Relaxed surfaces of NaCu3Ti4O12 (Im-3)

Miller indices refer to the conventional cell with roughly a = 7.4 Å. A slab's termination, or an adsorbate's site, needn't be the most stable one. Unless it was free, the lattice is the bulk crystal's, which may come from another functional.

A (100) slab (18 Cu, 6 Na, 72 O and 24 Ti atoms), relaxed in RPBE with the first 40 atoms held:
120
Lattice="10.6081 0 0 0.1201 10.6081 0 0 0 24.6625" pbc="T T F"
Na 0 0 11.139
Cu 5.304 0 11.139
O 8.052 0.684 11.139
O 9.951 2.565 11.139
Cu 2.682 2.652 11.139
O 6.021 2.74 11.139
Cu 7.986 2.652 11.139
O 7.92 4.62 11.139
Cu 0.06 5.304 11.139
Na 5.364 5.304 11.139
O 2.808 5.988 11.139
O 4.707 7.869 11.139
O 0.777 8.044 11.139
Cu 2.742 7.956 11.139
Cu 8.046 7.956 11.139
O 2.676 9.924 11.139
O 4.38 0.935 12.541
O 1.651 1.633 12.485
O 3.713 3.671 12.485
O 0.984 4.369 12.541
O 9.744 6.239 12.541
O 7.015 6.938 12.485
O 9.077 8.975 12.485
O 6.349 9.673 12.541
Ti 2.652 0 13.004
Ti 7.956 0 13.004
Ti 0.03 2.652 13.004
Ti 5.334 2.652 13.004
Ti 2.712 5.304 13.004
Ti 8.016 5.304 13.004
Ti 0.09 7.956 13.004
Ti 5.394 7.956 13.004
O 9.684 0.935 13.467
O 6.955 1.633 13.523
O 9.017 3.671 13.523
O 6.289 4.369 13.467
O 4.44 6.239 13.467
O 1.711 6.938 13.523
O 3.773 8.975 13.523
O 1.045 9.673 13.467
Na 10.63 5.297 7.062
Na 5.386 10.602 7.06
Cu 2.578 2.546 7.287
O 4.437 2.46 7.348
O 2.498 4.405 7.342
Cu 7.943 7.849 7.287
O 9.801 7.765 7.348
O 7.861 9.709 7.342
O 2.493 0.676 7.37
O 0.709 2.471 7.374
O 7.858 5.98 7.37
O 6.073 7.774 7.374
Cu 0.559 0.544 7.698
Cu 5.924 5.847 7.699
Cu 7.962 2.641 8.291
Cu 2.719 7.946 8.291
O 6.671 1.35 8.509
O 1.427 6.655 8.508
O 9.451 1.107 8.569
O 9.267 3.919 8.554
O 6.437 4.15 8.617
O 4.208 6.412 8.57
O 4.023 9.224 8.554
O 1.193 9.455 8.617
Ti 5.192 2.661 8.989
Ti 2.704 5.175 8.973
Ti 10.556 7.965 8.989
Ti 8.067 10.479 8.973
Ti 2.785 0.085 9.335
Ti 0.111 2.785 9.331
Ti 8.149 5.389 9.335
Ti 5.475 8.089 9.331
O 4.316 0.985 9.747
O 3.738 3.704 9.741
O 1.028 4.305 9.743
O 9.68 6.289 9.746
O 9.102 9.008 9.741
O 6.392 9.609 9.744
O 1.599 1.583 9.812
O 6.963 6.886 9.812
Cu 2.679 2.649 14.841
Cu 8.043 7.953 14.841
Na 5.308 0.004 14.871
O 2.752 0.693 14.872
O 4.629 2.557 14.89
O 0.724 2.742 14.872
O 2.607 4.6 14.891
Na 0.064 5.308 14.871
Cu 5.361 5.301 14.882
O 8.116 5.997 14.872
O 9.993 7.861 14.89
O 6.088 8.046 14.872
O 7.971 9.904 14.891
Cu 10.725 10.605 14.882
Cu 7.974 2.64 15.179
Cu 2.73 7.944 15.18
O 9.567 1.044 16.121
O 6.395 4.25 16.121
O 4.323 6.348 16.121
O 1.152 9.554 16.121
O 6.914 1.59 16.577
O 9.043 3.698 16.567
O 1.67 6.894 16.577
O 3.799 9.002 16.567
Ti 2.659 0.163 16.659
Ti 5.157 2.645 16.667
Ti 0.194 2.651 16.658
Ti 2.697 5.128 16.668
Ti 8.023 5.466 16.659
Ti 10.521 7.949 16.668
Ti 5.558 7.955 16.658
Ti 8.061 10.432 16.668
O 4.188 1.112 17.173
O 1.159 4.175 17.173
O 9.552 6.416 17.172
O 6.523 9.479 17.173
O 1.387 1.371 17.349
O 6.751 6.675 17.349
O 3.968 3.923 17.367
O 9.332 9.227 17.367

A (100) slab (18 Cu, 6 Na, 72 O and 24 Ti atoms), relaxed in RPBE with the first 56 atoms held:
120
Lattice="10.6081 0 0 0.1201 10.6081 0 0 0 24.6625" pbc="T T F"
Na 10.63 5.297 5.812
Na 5.386 10.602 5.81
Cu 2.578 2.546 6.037
Cu 7.943 7.849 6.037
O 2.493 0.676 6.12
O 0.709 2.471 6.124
O 4.437 2.46 6.098
O 2.498 4.405 6.092
O 7.858 5.98 6.12
O 6.073 7.774 6.124
O 9.801 7.765 6.098
O 7.861 9.709 6.092
Cu 0.559 0.544 6.448
Cu 5.924 5.847 6.449
Cu 7.962 2.641 7.041
Cu 2.719 7.946 7.041
O 9.451 1.107 7.319
O 6.671 1.35 7.259
O 9.267 3.919 7.304
O 4.208 6.412 7.32
O 1.427 6.655 7.258
O 4.023 9.224 7.304
O 6.437 4.15 7.367
O 1.193 9.455 7.367
Ti 5.192 2.661 7.739
Ti 2.704 5.175 7.723
Ti 10.556 7.965 7.739
Ti 8.067 10.479 7.723
Ti 2.785 0.085 8.085
Ti 0.111 2.785 8.081
Ti 8.149 5.389 8.085
Ti 5.475 8.089 8.081
O 4.316 0.985 8.497
O 3.738 3.704 8.491
O 1.028 4.305 8.493
O 9.68 6.289 8.496
O 9.102 9.008 8.491
O 6.392 9.609 8.494
O 1.599 1.583 8.562
O 6.963 6.886 8.562
Na 0 0 9.889
Cu 5.304 0 9.889
O 8.052 0.684 9.889
O 9.951 2.565 9.889
Cu 2.682 2.652 9.889
O 6.021 2.74 9.889
Cu 7.986 2.652 9.889
O 7.92 4.62 9.889
Cu 0.06 5.304 9.889
Na 5.364 5.304 9.889
O 2.808 5.988 9.889
O 4.707 7.869 9.889
O 0.777 8.044 9.889
Cu 2.742 7.956 9.889
Cu 8.046 7.956 9.889
O 2.676 9.924 9.889
O 1.68 1.62 11.249
O 3.698 3.687 11.228
O 7.044 6.925 11.249
O 9.062 8.991 11.228
O 4.365 0.952 11.331
O 0.975 4.331 11.333
O 9.729 6.256 11.331
O 6.339 9.635 11.333
Ti 8.006 0.008 11.62
Ti 2.762 5.312 11.62
Ti 2.634 0.082 11.71
Ti 5.478 2.612 11.67
Ti 7.998 5.386 11.71
Ti 0.234 7.916 11.67
Ti 10.523 2.761 11.78
Ti 5.279 8.065 11.78
O 9.687 0.915 12.169
O 6.29 4.39 12.171
O 4.443 6.219 12.169
O 1.046 9.694 12.171
O 6.949 1.657 12.398
O 9.028 3.648 12.423
O 1.705 6.961 12.398
O 3.784 8.952 12.423
Na 5.335 0.046 13.618
O 2.753 0.703 13.625
O 4.622 2.583 13.629
O 0.738 2.726 13.62
Cu 2.688 2.664 13.561
O 2.606 4.606 13.633
Cu 5.354 5.297 13.573
Na 0.091 5.35 13.618
O 8.118 6.007 13.625
O 9.986 7.887 13.629
O 6.103 8.03 13.62
Cu 8.052 7.968 13.561
O 7.97 9.91 13.633
Cu 10.718 10.601 13.573
Cu 7.971 2.642 14.014
Cu 2.727 7.947 14.014
O 9.551 1.06 14.814
O 6.409 4.239 14.815
O 4.307 6.365 14.814
O 1.165 9.543 14.815
Ti 2.676 0.176 15.406
O 6.906 1.59 15.356
Ti 0.212 2.652 15.406
Ti 5.141 2.668 15.384
O 9.041 3.7 15.368
Ti 2.695 5.125 15.384
Ti 8.039 5.48 15.406
O 1.662 6.894 15.357
Ti 5.576 7.956 15.406
Ti 10.505 7.972 15.384
O 3.797 9.004 15.368
Ti 8.059 10.429 15.384
O 4.175 1.128 15.924
O 1.166 4.16 15.925
O 9.539 6.432 15.924
O 6.53 9.464 15.925
O 1.357 1.341 16.101
O 3.992 3.957 16.106
O 6.721 6.645 16.101
O 9.356 9.261 16.106

A (100) slab with O added as an adsorbate (18 Cu, 6 Na, 73 O and 24 Ti atoms, net moment 1.7 μB), relaxed in RPBE with the first 56 atoms held:
121
Lattice="10.6081 0 0 0.1201 10.6081 0 0 0 24.6625" pbc="T T F"
Na 10.63 5.297 5.812
Na 5.386 10.602 5.81
Cu 2.578 2.546 6.037
Cu 7.943 7.849 6.037
O 2.493 0.676 6.12
O 0.709 2.471 6.124
O 4.437 2.46 6.098
O 2.498 4.405 6.092
O 7.858 5.98 6.12
O 6.073 7.774 6.124
O 9.801 7.765 6.098
O 7.861 9.709 6.092
Cu 0.559 0.544 6.448
Cu 5.924 5.847 6.449
Cu 7.962 2.641 7.041
Cu 2.719 7.946 7.041
O 9.451 1.107 7.319
O 6.671 1.35 7.259
O 9.267 3.919 7.304
O 4.208 6.412 7.32
O 1.427 6.655 7.258
O 4.023 9.224 7.304
O 6.437 4.15 7.367
O 1.193 9.455 7.367
Ti 5.192 2.661 7.739
Ti 2.704 5.175 7.723
Ti 10.556 7.965 7.739
Ti 8.067 10.479 7.723
Ti 2.785 0.085 8.085
Ti 0.111 2.785 8.081
Ti 8.149 5.389 8.085
Ti 5.475 8.089 8.081
O 4.316 0.985 8.497
O 3.738 3.704 8.491
O 1.028 4.305 8.493
O 9.68 6.289 8.496
O 9.102 9.008 8.491
O 6.392 9.609 8.494
O 1.599 1.583 8.562
O 6.963 6.886 8.562
Na 0 0 9.889
Cu 5.304 0 9.889
O 8.052 0.684 9.889
O 9.951 2.565 9.889
Cu 2.682 2.652 9.889
O 6.021 2.74 9.889
Cu 7.986 2.652 9.889
O 7.92 4.62 9.889
Cu 0.06 5.304 9.889
Na 5.364 5.304 9.889
O 2.808 5.988 9.889
O 4.707 7.869 9.889
O 0.777 8.044 9.889
Cu 2.742 7.956 9.889
Cu 8.046 7.956 9.889
O 2.676 9.924 9.889
O 3.72 3.674 11.218
O 9.079 8.98 11.23
O 4.354 0.932 11.345
O 1.666 1.632 11.254
O 0.986 4.342 11.34
O 9.736 6.261 11.33
O 7.042 6.909 11.258
O 6.328 9.609 11.342
Ti 7.956 0.081 11.639
Ti 5.433 2.597 11.646
Ti 2.79 5.324 11.612
Ti 0.14 7.989 11.616
Ti 8.023 5.354 11.716
Ti 2.593 0.105 11.756
Ti 10.527 2.787 11.773
Ti 5.327 8.015 11.756
O 9.662 0.937 12.141
O 6.314 4.36 12.158
O 4.472 6.189 12.186
O 1.023 9.711 12.187
O 6.937 1.611 12.382
O 9.025 3.648 12.436
O 1.746 6.972 12.36
O 3.779 8.891 12.471
Cu 8.09 7.952 13.536
Cu 10.529 0.065 13.562
O 2.674 0.705 13.64
O 4.62 2.559 13.621
Cu 2.686 2.65 13.561
O 0.733 2.769 13.631
O 2.673 4.597 13.618
Cu 5.431 5.23 13.583
Na 0.195 5.448 13.576
O 8.208 5.981 13.627
O 6.154 7.92 13.619
O 10.02 7.937 13.616
O 7.942 9.896 13.626
Na 5.24 0.006 13.671
Cu 2.703 7.898 13.782
Cu 7.955 2.616 14.088
O 9.478 1.119 14.778
O 6.487 4.174 14.784
O 4.455 6.286 14.905
O 1.027 9.721 14.883
O 1.741 6.962 15.131
O 3.74 8.887 15.186
Ti 2.791 5.148 15.343
Ti 10.551 8.091 15.342
O 6.873 1.558 15.393
Ti 5.113 2.62 15.393
Ti 0.209 2.791 15.421
Ti 8.225 5.471 15.415
Ti 5.741 7.732 15.409
Ti 7.98 10.38 15.388
Ti 2.468 0.287 15.539
O 9.069 3.704 15.483
O 4.117 1.138 15.897
O 1.186 4.272 15.885
O 9.684 6.445 15.89
O 6.446 9.409 15.892
O 3.992 3.931 16.109
O 9.273 9.238 16.1
O 1.281 1.489 16.244
O 6.904 6.586 16.187
O 3.119 9.184 16.418

A (100) slab with O added as an adsorbate (18 Cu, 6 Na, 73 O and 24 Ti atoms, net moment 0.1 μB), relaxed in RPBE with the first 64 atoms held:
121
Lattice="10.6081 0 0 0.1201 10.6081 0 0 0 24.6625" pbc="T T F"
O 3.968 3.923 6.046
O 9.332 9.227 6.046
O 1.387 1.371 6.064
O 6.751 6.675 6.064
O 4.188 1.112 6.24
O 1.159 4.175 6.239
O 9.552 6.416 6.24
O 6.523 9.479 6.239
Ti 5.157 2.645 6.745
Ti 2.697 5.128 6.745
Ti 10.521 7.949 6.745
Ti 8.061 10.432 6.745
Ti 2.659 0.163 6.754
O 6.914 1.59 6.835
Ti 0.194 2.651 6.754
O 9.043 3.698 6.846
Ti 8.023 5.466 6.754
O 1.67 6.894 6.835
Ti 5.558 7.955 6.754
O 3.799 9.002 6.846
O 9.567 1.044 7.291
O 6.395 4.25 7.291
O 4.323 6.348 7.291
O 1.152 9.554 7.291
Cu 7.974 2.64 8.233
Cu 2.73 7.944 8.233
Na 5.308 0.004 8.541
O 2.752 0.693 8.54
O 4.629 2.557 8.522
O 0.724 2.742 8.54
O 2.607 4.6 8.522
Na 0.064 5.308 8.541
Cu 5.361 5.301 8.531
O 8.116 5.997 8.54
O 9.993 7.861 8.522
O 6.088 8.046 8.54
O 7.971 9.904 8.522
Cu 10.725 10.605 8.531
Cu 2.679 2.649 8.571
Cu 8.043 7.953 8.571
O 9.684 0.935 9.945
O 6.955 1.633 9.889
O 9.017 3.671 9.889
O 6.289 4.369 9.945
O 4.44 6.239 9.945
O 1.711 6.938 9.889
O 3.773 8.975 9.889
O 1.045 9.673 9.945
Ti 2.652 0 10.408
Ti 7.956 0 10.408
Ti 0.03 2.652 10.408
Ti 5.334 2.652 10.408
Ti 2.712 5.304 10.408
Ti 8.016 5.304 10.408
Ti 0.09 7.956 10.408
Ti 5.394 7.956 10.408
O 4.38 0.935 10.871
O 1.651 1.633 10.927
O 3.713 3.671 10.927
O 0.984 4.369 10.871
O 9.744 6.239 10.871
O 7.015 6.938 10.927
O 9.077 8.975 10.927
O 6.349 9.673 10.871
O 8.024 0.744 12.196
Cu 2.653 2.616 12.221
Cu 7.953 2.642 12.222
O 6.064 2.717 12.219
Na 5.311 5.243 12.231
O 2.819 6.014 12.226
Cu 2.705 7.917 12.231
O 0.806 7.979 12.208
Cu 5.44 0.128 12.268
O 9.902 2.596 12.32
O 7.882 4.578 12.324
Cu 0.139 5.394 12.289
O 4.654 7.881 12.33
Cu 8.063 7.946 12.282
O 2.678 9.88 12.313
Na 10.652 10.491 12.325
O 1.616 1.586 13.553
O 3.588 3.514 13.551
O 6.918 6.883 13.622
O 4.408 1.05 13.693
O 1.116 4.362 13.701
O 9.631 6.214 13.747
O 9.097 8.943 13.726
O 6.426 9.637 13.709
Ti 2.891 0.159 14.023
Ti 0.198 2.864 14.041
Ti 5.459 8.148 14.058
Ti 8.04 5.358 14.17
Ti 2.899 5.099 14.539
Ti 5.214 2.794 14.554
Ti 10.482 7.818 14.594
Ti 8.094 10.36 14.583
O 4.899 4.748 14.728
O 9.466 1.021 14.865
O 6.944 3.733 14.884
O 9.374 3.844 14.926
O 3.976 9.306 14.862
O 1.107 9.369 14.917
O 6.778 1.288 14.981
O 1.424 6.674 14.955
O 3.926 6.811 15.049
Cu 8.182 2.453 15.096
Cu 2.584 8.1 15.147
Cu 0.586 0.527 15.713
Cu 5.575 6.116 15.817
O 2.509 0.666 16.006
O 0.758 2.455 16.02
O 7.567 5.94 16.039
Cu 2.616 2.519 16.148
O 6.032 7.953 16.097
O 4.493 2.385 16.16
O 2.513 4.393 16.155
O 9.726 7.552 16.204
Cu 7.872 7.788 16.209
O 7.956 9.655 16.225
Na 0.17 5.149 16.423
Na 5.375 10.592 16.414

A (100) slab (18 Cu, 6 Na, 72 O and 24 Ti atoms, net moment 1.6 μB), relaxed in RPBE with the first 56 atoms held:
120
Lattice="10.6081 0 0 0.1201 10.6081 0 0 0 24.6625" pbc="T T F"
Na 10.63 5.297 5.812
Na 5.386 10.602 5.81
Cu 2.578 2.546 6.037
Cu 7.943 7.849 6.037
O 2.493 0.676 6.12
O 0.709 2.471 6.124
O 4.437 2.46 6.098
O 2.498 4.405 6.092
O 7.858 5.98 6.12
O 6.073 7.774 6.124
O 9.801 7.765 6.098
O 7.861 9.709 6.092
Cu 0.559 0.544 6.448
Cu 5.924 5.847 6.449
Cu 7.962 2.641 7.041
Cu 2.719 7.946 7.041
O 9.451 1.107 7.319
O 6.671 1.35 7.259
O 9.267 3.919 7.304
O 4.208 6.412 7.32
O 1.427 6.655 7.258
O 4.023 9.224 7.304
O 6.437 4.15 7.367
O 1.193 9.455 7.367
Ti 5.192 2.661 7.739
Ti 2.704 5.175 7.723
Ti 10.556 7.965 7.739
Ti 8.067 10.479 7.723
Ti 2.785 0.085 8.085
Ti 0.111 2.785 8.081
Ti 8.149 5.389 8.085
Ti 5.475 8.089 8.081
O 4.316 0.985 8.497
O 3.738 3.704 8.491
O 1.028 4.305 8.493
O 9.68 6.289 8.496
O 9.102 9.008 8.491
O 6.392 9.609 8.494
O 1.599 1.583 8.562
O 6.963 6.886 8.562
Na 0 0 9.889
Cu 5.304 0 9.889
O 8.052 0.684 9.889
O 9.951 2.565 9.889
Cu 2.682 2.652 9.889
O 6.021 2.74 9.889
Cu 7.986 2.652 9.889
O 7.92 4.62 9.889
Cu 0.06 5.304 9.889
Na 5.364 5.304 9.889
O 2.808 5.988 9.889
O 4.707 7.869 9.889
O 0.777 8.044 9.889
Cu 2.742 7.956 9.889
Cu 8.046 7.956 9.889
O 2.676 9.924 9.889
O 1.668 1.624 11.245
O 3.711 3.68 11.223
O 9.076 8.991 11.23
O 4.354 0.931 11.338
O 0.985 4.348 11.343
O 9.735 6.263 11.335
O 7.035 6.918 11.255
O 6.327 9.615 11.338
Ti 7.984 0.055 11.634
Ti 2.799 5.307 11.614
Ti 0.185 7.995 11.644
Ti 2.617 0.094 11.692
Ti 5.48 2.607 11.666
Ti 8.039 5.371 11.713
Ti 10.526 2.792 11.779
Ti 5.322 8.016 11.751
O 9.666 0.934 12.162
O 6.308 4.358 12.164
O 4.471 6.189 12.184
O 1.018 9.713 12.185
O 6.947 1.625 12.391
O 9.029 3.666 12.424
O 1.75 7.01 12.417
O 3.754 8.895 12.44
Cu 2.692 2.659 13.545
Cu 8.053 7.966 13.55
Cu 10.54 0.05 13.59
O 2.71 0.697 13.61
O 4.631 2.542 13.627
O 0.735 2.755 13.615
O 2.656 4.602 13.615
Cu 5.415 5.23 13.587
Na 0.163 5.422 13.618
O 8.147 6.001 13.624
O 9.988 7.928 13.618
O 6.105 7.981 13.608
O 7.94 9.908 13.633
Na 5.392 10.584 13.621
Cu 2.733 7.944 13.844
Cu 7.976 2.64 14.111
O 9.495 1.115 14.802
O 6.466 4.177 14.805
O 4.409 6.26 14.88
O 1.069 9.644 14.886
O 1.741 6.969 15.184
O 3.724 8.924 15.196
Ti 2.791 5.129 15.348
Ti 2.59 0.167 15.371
O 6.891 1.57 15.412
Ti 5.116 2.586 15.394
Ti 0.245 2.73 15.415
O 9.065 3.715 15.427
Ti 8.114 5.51 15.419
Ti 5.571 7.869 15.372
Ti 10.516 8.054 15.352
Ti 7.986 10.392 15.397
O 4.159 1.041 15.895
O 1.185 4.244 15.893
O 9.625 6.443 15.899
O 6.446 9.445 15.899
O 1.369 1.418 16.1
O 3.985 3.879 16.105
O 6.799 6.649 16.104
O 9.282 9.25 16.108

A (100) slab with O2H added as an adsorbate (18 Cu, 1 H, 6 Na, 74 O and 24 Ti atoms, net moment 1.2 μB), relaxed in RPBE with the first 64 atoms held:
123
Lattice="10.6081 0 0 0.1201 10.6081 0 0 0 24.6625" pbc="T T F"
O 3.968 3.923 6.046
O 9.332 9.227 6.046
O 1.387 1.371 6.064
O 6.751 6.675 6.064
O 4.188 1.112 6.24
O 1.159 4.175 6.239
O 9.552 6.416 6.24
O 6.523 9.479 6.239
Ti 5.157 2.645 6.745
Ti 2.697 5.128 6.745
Ti 10.521 7.949 6.745
Ti 8.061 10.432 6.745
Ti 2.659 0.163 6.754
O 6.914 1.59 6.835
Ti 0.194 2.651 6.754
O 9.043 3.698 6.846
Ti 8.023 5.466 6.754
O 1.67 6.894 6.835
Ti 5.558 7.955 6.754
O 3.799 9.002 6.846
O 9.567 1.044 7.291
O 6.395 4.25 7.291
O 4.323 6.348 7.291
O 1.152 9.554 7.291
Cu 7.974 2.64 8.233
Cu 2.73 7.944 8.233
Na 5.308 0.004 8.541
O 2.752 0.693 8.54
O 4.629 2.557 8.522
O 0.724 2.742 8.54
O 2.607 4.6 8.522
Na 0.064 5.308 8.541
Cu 5.361 5.301 8.531
O 8.116 5.997 8.54
O 9.993 7.861 8.522
O 6.088 8.046 8.54
O 7.971 9.904 8.522
Cu 10.725 10.605 8.531
Cu 2.679 2.649 8.571
Cu 8.043 7.953 8.571
O 9.684 0.935 9.945
O 6.955 1.633 9.889
O 9.017 3.671 9.889
O 6.289 4.369 9.945
O 4.44 6.239 9.945
O 1.711 6.938 9.889
O 3.773 8.975 9.889
O 1.045 9.673 9.945
Ti 2.652 0 10.408
Ti 7.956 0 10.408
Ti 0.03 2.652 10.408
Ti 5.334 2.652 10.408
Ti 2.712 5.304 10.408
Ti 8.016 5.304 10.408
Ti 0.09 7.956 10.408
Ti 5.394 7.956 10.408
O 4.38 0.935 10.871
O 1.651 1.633 10.927
O 3.713 3.671 10.927
O 0.984 4.369 10.871
O 9.744 6.239 10.871
O 7.015 6.938 10.927
O 9.077 8.975 10.927
O 6.349 9.673 10.871
O 7.994 0.724 12.208
Cu 7.942 2.608 12.215
O 6.054 2.681 12.221
O 2.767 6.008 12.242
O 0.791 8.003 12.242
Cu 5.349 0.037 12.303
O 9.879 2.562 12.293
Cu 2.701 2.657 12.278
O 7.92 4.546 12.291
Na 5.303 5.21 12.305
Cu 0.161 5.402 12.259
O 4.644 7.845 12.31
Cu 2.691 7.91 12.25
Cu 8.05 7.977 12.288
O 2.645 9.858 12.295
Na 10.619 10.547 12.313
O 1.579 1.614 13.577
O 6.999 6.863 13.6
O 4.268 0.913 13.744
O 3.751 3.664 13.689
O 1.057 4.386 13.699
O 9.764 6.307 13.699
O 9.068 9.006 13.705
O 6.331 9.546 13.759
Ti 0.155 2.85 14.02
Ti 8.214 5.424 14.018
Ti 5.338 7.995 14.107
Ti 2.806 10.577 14.099
Ti 5.092 2.568 14.496
Ti 2.766 5.273 14.479
Ti 10.645 8.015 14.477
Ti 7.971 10.351 14.556
O 4.444 6.179 14.694
O 0.989 9.665 14.703
O 9.237 3.877 14.813
O 3.819 9.023 14.777
O 9.296 1.149 14.892
O 6.521 3.971 14.865
O 1.667 6.892 14.926
O 6.637 1.308 14.969
Cu 7.942 2.592 15.075
Cu 0.438 0.664 15.693
Cu 6.045 5.704 15.682
O 2.378 0.702 16.027
O 0.651 2.561 16.019
O 7.944 5.899 16.032
O 4.373 2.432 16.144
Cu 2.518 2.58 16.126
O 2.497 4.462 16.071
O 6.093 7.622 16.104
O 9.857 7.738 16.083
Cu 2.728 7.991 16.101
Cu 7.975 7.765 16.162
O 7.843 9.623 16.185
Na 10.625 5.255 16.322
Na 5.066 10.554 16.554
H 5.096 7.62 17.609
O 3.574 8.756 17.579
O 4.249 7.612 18.142

A (100) slab with O2H added as an adsorbate (18 Cu, 1 H, 6 Na, 74 O and 24 Ti atoms, net moment 2 μB), relaxed in RPBE with the first 56 atoms held:
123
Lattice="10.6081 0 0 0.1201 10.6081 0 0 0 24.6625" pbc="T T F"
Na 10.63 5.297 5.812
Na 5.386 10.602 5.81
Cu 2.578 2.546 6.037
Cu 7.943 7.849 6.037
O 2.493 0.676 6.12
O 0.709 2.471 6.124
O 4.437 2.46 6.098
O 2.498 4.405 6.092
O 7.858 5.98 6.12
O 6.073 7.774 6.124
O 9.801 7.765 6.098
O 7.861 9.709 6.092
Cu 0.559 0.544 6.448
Cu 5.924 5.847 6.449
Cu 7.962 2.641 7.041
Cu 2.719 7.946 7.041
O 9.451 1.107 7.319
O 6.671 1.35 7.259
O 9.267 3.919 7.304
O 4.208 6.412 7.32
O 1.427 6.655 7.258
O 4.023 9.224 7.304
O 6.437 4.15 7.367
O 1.193 9.455 7.367
Ti 5.192 2.661 7.739
Ti 2.704 5.175 7.723
Ti 10.556 7.965 7.739
Ti 8.067 10.479 7.723
Ti 2.785 0.085 8.085
Ti 0.111 2.785 8.081
Ti 8.149 5.389 8.085
Ti 5.475 8.089 8.081
O 4.316 0.985 8.497
O 3.738 3.704 8.491
O 1.028 4.305 8.493
O 9.68 6.289 8.496
O 9.102 9.008 8.491
O 6.392 9.609 8.494
O 1.599 1.583 8.562
O 6.963 6.886 8.562
Na 0 0 9.889
Cu 5.304 0 9.889
O 8.052 0.684 9.889
O 9.951 2.565 9.889
Cu 2.682 2.652 9.889
O 6.021 2.74 9.889
Cu 7.986 2.652 9.889
O 7.92 4.62 9.889
Cu 0.06 5.304 9.889
Na 5.364 5.304 9.889
O 2.808 5.988 9.889
O 4.707 7.869 9.889
O 0.777 8.044 9.889
Cu 2.742 7.956 9.889
Cu 8.046 7.956 9.889
O 2.676 9.924 9.889
O 3.706 3.682 11.229
O 7.035 6.921 11.247
O 9.072 8.991 11.232
O 4.36 0.948 11.332
O 1.675 1.617 11.266
O 0.975 4.326 11.336
O 9.725 6.259 11.335
O 6.345 9.633 11.339
Ti 8.015 0.025 11.624
Ti 2.765 5.323 11.618
Ti 2.637 0.074 11.704
Ti 5.454 2.631 11.653
Ti 7.999 5.384 11.703
Ti 0.221 7.939 11.659
Ti 10.522 2.76 11.769
Ti 5.293 8.059 11.767
O 9.689 0.915 12.202
O 6.286 4.385 12.184
O 4.441 6.212 12.183
O 1.045 9.69 12.203
O 6.947 1.654 12.381
O 9.013 3.647 12.405
O 1.71 6.949 12.38
O 3.782 8.935 12.409
Cu 0.004 0.001 13.62
Na 5.381 0.055 13.585
O 2.762 0.671 13.632
Cu 2.676 2.648 13.572
O 4.619 2.568 13.636
O 0.709 2.738 13.629
O 2.6 4.597 13.637
Cu 5.352 5.289 13.596
Na 0.101 5.391 13.587
O 8.116 6.013 13.623
O 10.01 7.897 13.641
O 6.112 8.029 13.619
Cu 8.069 7.98 13.557
O 7.99 9.927 13.643
Cu 7.917 2.653 13.924
Cu 2.744 7.887 13.924
O 9.641 1.021 14.912
O 6.379 4.258 14.852
O 4.33 6.327 14.85
O 1.136 9.629 14.913
O 6.906 1.594 15.322
O 9.029 3.691 15.327
O 1.673 6.889 15.322
O 3.799 8.981 15.331
Ti 2.743 0.042 15.365
Ti 0.077 2.731 15.365
Ti 5.147 2.658 15.377
Ti 2.702 5.124 15.375
Ti 8.029 5.507 15.398
Ti 5.602 7.954 15.397
Ti 10.514 7.97 15.394
Ti 8.074 10.43 15.393
O 4.146 1.102 15.931
O 1.147 4.128 15.932
O 9.556 6.408 15.915
O 6.515 9.477 15.916
O 3.94 3.9 16.121
O 6.756 6.675 16.12
O 9.311 9.209 16.119
O 1.445 1.422 16.331
H 2.057 2.027 16.79
O 8.979 1.384 18.819
O 9.65 0.843 19.688
